Relaxed structures from a DFT study of the etch step HCl(g) → Cl (on 1 Ti) + H (on 1 O) (HCl splitting its H-Cl bond, starting over Ti and O) on bare tetragonal SrTiO3(001), TiO2-ended

They can include metastable forms and reference structures, such as a clean host or a free molecule. Learned potentials proposed many of the starting structures, and made any amorphous part.

A slab (ClHO64Sr16Ti24), relaxed in r2SCAN+rVV10 with the first 40 atoms held:
106
Lattice="11.0046 0 0 0 11.0046 0 0 0 25" pbc="T T F"
O 1.368 1.44 6.019
O 4.113 1.425 6.011
O 6.871 1.44 6.019
O 9.615 1.425 6.011
O 1.376 4.192 6.007
O 4.133 4.176 6
O 6.878 4.192 6.007
O 9.636 4.176 6
O 1.368 6.943 6.019
O 4.113 6.928 6.011
O 6.871 6.943 6.019
O 9.615 6.928 6.011
O 1.376 9.694 6.007
O 4.133 9.679 6
O 6.878 9.694 6.007
O 9.636 9.679 6
Ti 2.747 2.672 6.094
Ti 8.249 2.672 6.094
Ti 5.495 5.42 6.092
Ti 10.997 5.42 6.092
Ti 2.747 8.175 6.094
Ti 8.249 8.175 6.094
Ti 5.495 10.922 6.092
Ti 10.997 10.922 6.092
Sr -0.001 2.709 7.84
Sr 5.502 2.709 7.84
Sr 2.739 5.46 7.839
Sr 8.241 5.46 7.839
Sr -0.001 8.211 7.84
Sr 5.502 8.211 7.84
Sr 2.739 10.963 7.839
Sr 8.241 10.963 7.839
O 5.492 0.015 7.94
O 10.994 0.015 7.94
O 2.755 2.787 7.94
O 8.258 2.787 7.94
O 5.492 5.518 7.94
O 10.994 5.518 7.94
O 2.755 8.29 7.94
O 8.258 8.29 7.94
O 6.981 6.798 9.846
O 1.501 1.299 9.856
O 6.984 1.301 9.882
O 4.243 1.522 9.883
O 9.735 1.52 9.892
Ti 2.744 2.674 9.885
Ti 8.249 2.678 9.89
O 1.271 4.046 9.913
O 6.768 4.054 9.902
O 4.019 4.266 9.944
O 9.52 4.265 9.906
Ti 10.983 5.426 9.893
Ti 5.478 5.451 9.882
O 1.484 6.791 9.87
O 4.235 7.013 9.883
O 9.732 7.013 9.897
Ti 2.718 8.194 9.884
Ti 8.25 8.184 9.885
O 1.282 9.536 9.902
O 6.765 9.556 9.898
O 4.021 9.768 9.924
Ti 5.481 10.938 9.889
O 9.514 9.751 9.959
Ti 10.98 10.951 9.993
O 0.073 0.065 11.843
O 8.251 2.755 11.844
O 0.013 5.527 11.847
O 2.761 8.215 11.845
O 5.507 0.036 11.853
O 2.739 2.686 11.872
Sr 5.505 2.735 11.905
Sr 2.715 5.523 11.905
Sr 8.229 5.474 11.907
O 5.542 5.562 11.853
O 8.181 8.187 11.85
Sr 5.448 8.268 11.898
Sr 10.972 8.269 11.935
Sr 2.682 10.98 11.912
Sr 8.244 10.998 11.948
Sr 10.982 2.699 11.965
Ti 5.415 0.002 13.694
O 9.695 1.351 13.731
Ti 8.163 2.756 13.695
Ti 2.805 2.886 13.696
O 4.176 4.114 13.742
Ti 10.907 5.515 13.689
Ti 5.48 5.584 13.684
Ti 8.149 8.246 13.682
Ti 2.647 8.257 13.693
O 1.406 9.6 13.719
O 9.616 9.592 13.657
O 4.181 1.364 13.835
O 6.941 1.361 13.778
O 1.416 4.061 13.753
O 6.916 4.105 13.761
O 9.68 4.114 13.758
O 1.423 6.85 13.788
O 6.91 6.841 13.844
O 4.174 6.852 13.787
O 9.659 6.861 13.772
O 4.154 9.628 13.758
O 6.903 9.596 13.775
Ti 10.8 10.93 14.014
O 1.55 1.278 14.053
H 2.111 0.662 14.548
Cl 10.893 10.79 16.276

A slab (ClHO64Sr16Ti24), relaxed in r2SCAN+rVV10 with the first 40 atoms held:
106
Lattice="11.0046 0 0 0 11.0046 0 0 0 25" pbc="T T F"
O 1.368 1.44 6.019
O 4.113 1.425 6.011
O 6.871 1.44 6.019
O 9.615 1.425 6.011
O 1.376 4.192 6.007
O 4.133 4.176 6
O 6.878 4.192 6.007
O 9.636 4.176 6
O 1.368 6.943 6.019
O 4.113 6.928 6.011
O 6.871 6.943 6.019
O 9.615 6.928 6.011
O 1.376 9.694 6.007
O 4.133 9.679 6
O 6.878 9.694 6.007
O 9.636 9.679 6
Ti 2.747 2.672 6.094
Ti 8.249 2.672 6.094
Ti 5.495 5.42 6.092
Ti 10.997 5.42 6.092
Ti 2.747 8.175 6.094
Ti 8.249 8.175 6.094
Ti 5.495 10.922 6.092
Ti 10.997 10.922 6.092
Sr -0.001 2.709 7.84
Sr 5.502 2.709 7.84
Sr 2.739 5.46 7.839
Sr 8.241 5.46 7.839
Sr -0.001 8.211 7.84
Sr 5.502 8.211 7.84
Sr 2.739 10.963 7.839
Sr 8.241 10.963 7.839
O 5.492 0.015 7.94
O 10.994 0.015 7.94
O 2.755 2.787 7.94
O 8.258 2.787 7.94
O 5.492 5.518 7.94
O 10.994 5.518 7.94
O 2.755 8.29 7.94
O 8.258 8.29 7.94
O 1.48 1.278 9.891
O 7 1.292 9.882
O 4.249 1.501 9.941
O 9.748 1.529 9.907
Ti 8.249 2.673 9.894
O 6.766 4.046 9.896
O 1.246 4.051 9.877
O 4.018 4.275 9.901
O 9.506 4.285 9.913
Ti 5.479 5.422 9.886
Ti 10.98 5.423 9.886
O 1.487 6.796 9.881
O 6.994 6.8 9.881
O 4.235 7.02 9.893
O 9.743 7.028 9.922
Ti 2.739 8.173 9.889
Ti 8.244 8.193 9.882
O 1.261 9.541 9.892
O 6.768 9.542 9.865
O 4.017 9.766 9.915
O 9.515 9.777 9.904
Ti 5.472 10.932 9.886
Ti 10.999 10.943 9.889
Ti 2.74 2.685 9.993
O 0.006 0.002 11.849
O 2.702 2.819 11.845
O 8.256 2.765 11.849
O 5.53 5.537 11.841
O 5.581 10.963 11.85
Sr 5.458 2.724 11.943
Sr 2.727 5.441 11.918
O 0.057 5.505 11.871
Sr 8.196 5.47 11.904
Sr 5.465 8.205 11.902
O 2.742 8.253 11.852
O 8.23 8.293 11.853
Sr 10.986 8.257 11.912
Sr 2.724 11 11.94
Sr 8.248 10.991 11.912
Sr 0.024 2.718 11.953
O 4.156 1.336 13.676
O 1.403 1.44 13.73
Ti 8.17 2.731 13.691
O 4.186 4.126 13.715
Ti 5.412 5.473 13.69
Ti 10.865 5.546 13.697
Ti 2.668 8.244 13.695
Ti 8.171 8.231 13.686
Ti 5.506 10.902 13.68
Ti 10.921 10.985 13.697
O 6.9 1.413 13.774
O 9.661 1.371 13.767
O 9.73 4.128 13.759
O 6.953 4.161 13.776
O 1.392 6.926 13.823
O 4.144 6.856 13.781
O 6.906 6.928 13.776
O 9.631 6.897 13.765
O 4.207 9.619 13.765
O 9.694 9.629 13.769
O 1.45 9.672 13.778
O 6.949 9.675 13.831
Ti 2.821 2.539 14.017
O 1.499 4.304 14.041
H 2.102 4.869 14.548
Cl 2.947 2.646 16.279

A slab (ClHO64Sr16Ti24), relaxed in r2SCAN+rVV10 with the first 40 atoms held:
106
Lattice="11.0046 0 0 0 11.0046 0 0 0 25" pbc="T T F"
O 1.368 1.44 6.019
O 4.113 1.425 6.011
O 6.871 1.44 6.019
O 9.615 1.425 6.011
O 1.376 4.192 6.007
O 4.133 4.176 6
O 6.878 4.192 6.007
O 9.636 4.176 6
O 1.368 6.943 6.019
O 4.113 6.928 6.011
O 6.871 6.943 6.019
O 9.615 6.928 6.011
O 1.376 9.694 6.007
O 4.133 9.679 6
O 6.878 9.694 6.007
O 9.636 9.679 6
Ti 2.747 2.672 6.094
Ti 8.249 2.672 6.094
Ti 5.495 5.42 6.092
Ti 10.997 5.42 6.092
Ti 2.747 8.175 6.094
Ti 8.249 8.175 6.094
Ti 5.495 10.922 6.092
Ti 10.997 10.922 6.092
Sr -0.001 2.709 7.84
Sr 5.502 2.709 7.84
Sr 2.739 5.46 7.839
Sr 8.241 5.46 7.839
Sr -0.001 8.211 7.84
Sr 5.502 8.211 7.84
Sr 2.739 10.963 7.839
Sr 8.241 10.963 7.839
O 5.492 0.015 7.94
O 10.994 0.015 7.94
O 2.755 2.787 7.94
O 8.258 2.787 7.94
O 5.492 5.518 7.94
O 10.994 5.518 7.94
O 2.755 8.29 7.94
O 8.258 8.29 7.94
O 1.475 1.284 9.89
O 6.995 1.296 9.879
O 4.257 1.505 9.867
O 9.738 1.518 9.894
Ti 8.247 2.668 9.889
O 1.258 4.058 9.948
O 6.768 4.052 9.912
O 4.02 4.273 9.908
O 9.511 4.271 9.902
Ti 5.474 5.428 9.886
Ti 10.974 5.426 9.888
O 1.482 6.801 9.887
O 6.986 6.808 9.878
O 4.236 7.021 9.88
O 9.738 7.027 9.861
Ti 2.741 8.174 9.892
Ti 8.253 8.184 9.881
O 1.266 9.548 9.899
O 6.771 9.559 9.935
O 4.021 9.768 9.923
O 9.517 9.771 9.907
Ti 5.463 10.943 9.889
Ti 10.999 10.941 9.889
Ti 2.751 2.673 9.992
O 11.002 0.012 11.849
O 2.819 2.699 11.847
O 5.517 5.553 11.842
O 10.942 5.586 11.845
O 2.759 8.254 11.847
O 5.495 0.08 11.875
Sr 0.003 2.713 11.946
Sr 5.444 2.732 11.919
O 8.254 2.743 11.853
Sr 2.716 5.445 11.933
Sr 8.194 5.452 11.903
Sr 5.475 8.2 11.904
O 8.287 8.229 11.854
Sr 10.989 8.248 11.909
Sr 8.25 10.981 11.907
Sr 2.718 0.006 11.962
O 1.448 1.394 13.733
Ti 8.175 2.733 13.694
O 1.357 4.156 13.662
O 4.157 4.152 13.714
Ti 5.403 5.481 13.69
Ti 10.902 5.498 13.678
Ti 2.661 8.224 13.689
Ti 8.232 8.164 13.686
Ti 5.552 10.861 13.698
Ti 10.918 10.983 13.699
O 6.934 1.388 13.829
O 9.69 1.394 13.78
O 6.901 4.129 13.768
O 9.654 4.164 13.769
O 1.408 6.889 13.767
O 4.171 6.904 13.784
O 6.926 6.903 13.78
O 9.661 6.915 13.835
O 1.419 9.637 13.767
O 6.924 9.641 13.757
O 4.165 9.693 13.751
O 9.665 9.652 13.767
Ti 2.546 2.814 14.016
O 4.305 1.473 14.063
H 4.865 2.084 14.565
Cl 2.643 2.961 16.278

A slab (ClHO64Sr16Ti24), relaxed in r2SCAN+rVV10 with the first 40 atoms held:
106
Lattice="11.0046 0 0 0 11.0046 0 0 0 25" pbc="T T F"
O 1.368 1.44 6.019
O 4.113 1.425 6.011
O 6.871 1.44 6.019
O 9.615 1.425 6.011
O 1.376 4.192 6.007
O 4.133 4.176 6
O 6.878 4.192 6.007
O 9.636 4.176 6
O 1.368 6.943 6.019
O 4.113 6.928 6.011
O 6.871 6.943 6.019
O 9.615 6.928 6.011
O 1.376 9.694 6.007
O 4.133 9.679 6
O 6.878 9.694 6.007
O 9.636 9.679 6
Ti 2.747 2.672 6.094
Ti 8.249 2.672 6.094
Ti 5.495 5.42 6.092
Ti 10.997 5.42 6.092
Ti 2.747 8.175 6.094
Ti 8.249 8.175 6.094
Ti 5.495 10.922 6.092
Ti 10.997 10.922 6.092
Sr -0.001 2.709 7.84
Sr 5.502 2.709 7.84
Sr 2.739 5.46 7.839
Sr 8.241 5.46 7.839
Sr -0.001 8.211 7.84
Sr 5.502 8.211 7.84
Sr 2.739 10.963 7.839
Sr 8.241 10.963 7.839
O 5.492 0.015 7.94
O 10.994 0.015 7.94
O 2.755 2.787 7.94
O 8.258 2.787 7.94
O 5.492 5.518 7.94
O 10.994 5.518 7.94
O 2.755 8.29 7.94
O 8.258 8.29 7.94
O 1.467 1.281 9.885
O 6.989 1.29 9.891
O 4.25 1.502 9.874
O 9.732 1.516 9.895
Ti 8.254 2.678 9.892
O 6.759 4.044 9.908
O 1.251 4.056 9.943
O 4.011 4.272 9.908
O 9.506 4.272 9.901
Ti 5.489 5.431 9.89
Ti 10.986 5.432 9.888
O 1.481 6.802 9.889
O 6.983 6.803 9.882
O 4.234 7.02 9.887
O 9.735 7.027 9.865
Ti 2.756 8.18 9.888
Ti 8.268 8.194 9.88
O 1.261 9.546 9.9
O 6.763 9.554 9.933
O 4.012 9.767 9.903
O 9.509 9.768 9.898
Ti 5.475 10.946 9.888
Ti 0.007 10.953 9.884
Ti 2.768 2.687 9.993
O 2.789 2.674 11.846
O 8.244 2.74 11.849
O 5.498 5.524 11.846
O 10.933 5.574 11.845
O 10.974 10.993 11.846
Sr 2.742 0.03 11.92
O 5.443 0.03 11.876
Sr 8.286 0 11.901
Sr 0.029 2.745 11.94
Sr 2.753 5.475 11.941
Sr 8.23 5.491 11.912
Sr 5.502 8.23 11.911
O 8.273 8.217 11.855
Sr 0.024 8.276 11.9
O 2.754 8.251 11.852
Sr 5.469 2.75 11.957
Ti 0.01 0.083 13.694
O 1.327 1.348 13.732
Ti 8.266 2.827 13.689
O 4.11 4.033 13.719
O 1.346 4.144 13.662
Ti 5.508 5.577 13.697
Ti 10.996 5.59 13.678
Ti 2.758 8.318 13.693
Ti 8.332 8.259 13.686
Ti 5.639 10.947 13.7
O 6.792 1.348 13.774
O 9.578 1.303 13.775
O 6.87 4.09 13.759
O 9.621 4.068 13.764
O 4.078 6.791 13.778
O 9.562 6.815 13.83
O 1.312 6.858 13.777
O 6.826 6.851 13.778
O 4.126 9.548 13.815
O 1.384 9.608 13.773
O 6.877 9.594 13.754
O 9.615 9.552 13.778
Ti 2.678 2.944 14.016
O 4.004 1.175 14.054
H 3.392 0.615 14.555
Cl 2.555 2.868 16.279
